Relaxed structures: Mo0.75W0.25Te2 on WSSe

In the stack, the two sheets are strained by up to about 3% to share a cell.

The stack (Mo12S19Se19Te32W23), relaxed in r2SCAN+rVV10:
105
Lattice="14.1423 0 0 -7.0711 12.2476 0 0 0 24.5695" pbc="T T F"
S 3.722 0.43 7.002
S 9.304 1.075 7.002
S 0.745 1.719 7.001
S 6.326 2.364 7.002
S 11.909 3.009 7.002
S 3.35 3.652 7.002
S 8.932 4.297 7.001
S 0.372 4.943 7.002
S 5.955 5.587 7.001
S -2.605 6.232 7.002
S 2.977 6.876 7.002
S 8.56 7.521 7.002
S 0 8.165 7.001
S 5.583 8.809 7.002
S -2.976 9.454 7.002
S 2.605 10.098 7.002
S -5.955 10.743 7.001
S -0.372 11.388 7.002
S 5.21 12.034 7.001
W 0 -0.001 8.527
W 5.582 0.645 8.531
W 11.164 1.291 8.53
W 2.606 1.934 8.53
W 8.187 2.578 8.529
W -0.371 3.224 8.53
W 5.21 3.868 8.529
W 10.792 4.512 8.531
W 2.232 5.157 8.53
W 7.817 5.801 8.528
W -0.745 6.446 8.529
W 4.839 7.091 8.53
W -3.721 7.736 8.53
W 1.861 8.379 8.529
W 7.443 9.023 8.53
W -1.116 9.67 8.528
W 4.465 10.314 8.53
W -4.094 10.958 8.53
W 1.49 11.602 8.53
Se 3.722 0.429 10.232
Se 9.304 1.074 10.232
Se 0.746 1.717 10.224
Se 6.324 2.364 10.228
Se 11.912 3.009 10.23
Se 3.349 3.655 10.231
Se 8.931 4.294 10.228
Se 0.372 4.942 10.231
Se 5.957 5.588 10.223
Se -2.607 6.232 10.231
Se 2.977 6.875 10.231
Se 8.562 7.52 10.231
Se -0.002 8.164 10.223
Se 5.583 8.81 10.232
Se -2.977 9.457 10.228
Se 2.605 10.097 10.23
Se -5.957 10.742 10.228
Se -0.369 11.388 10.228
Se 5.208 12.036 10.225
Te 0.309 2.213 13.977
Te 3.845 2.209 13.972
Te 7.385 2.21 13.974
Te 10.914 2.209 13.973
Te -1.458 5.274 13.972
Te 2.078 5.273 13.969
Te 5.611 5.273 13.978
Te 9.15 5.276 13.973
Te -3.225 8.331 13.973
Te 0.311 8.335 13.979
Te 3.847 8.335 13.972
Te 7.378 8.336 13.972
Te -4.99 11.4 13.973
Te -1.461 11.398 13.972
Te 2.077 11.399 13.972
Te 5.615 11.393 13.974
Mo 0.308 0.168 15.772
Mo 3.848 0.169 15.773
Mo 7.378 0.168 15.772
Mo 10.919 0.168 15.772
W -1.459 3.232 15.773
Mo 2.078 3.236 15.772
W 5.613 3.231 15.772
Mo 9.149 3.235 15.772
Mo -3.228 6.292 15.773
Mo 0.313 6.291 15.772
Mo 3.842 6.292 15.772
Mo 7.384 6.293 15.772
W -4.993 9.355 15.771
Mo -1.458 9.359 15.772
W 2.079 9.356 15.773
Mo 5.613 9.358 15.773
Te 0.311 2.211 17.57
Te 3.844 2.211 17.57
Te 7.382 2.211 17.57
Te 10.915 2.21 17.57
Te -1.458 5.275 17.57
Te 2.078 5.273 17.572
Te 5.613 5.275 17.57
Te 9.149 5.273 17.572
Te -3.224 8.334 17.57
Te 0.309 8.334 17.57
Te 3.847 8.334 17.57
Te 7.38 8.334 17.57
Te -4.993 11.398 17.57
Te -1.458 11.397 17.572
Te 2.078 11.399 17.57
Te 5.613 11.397 17.572
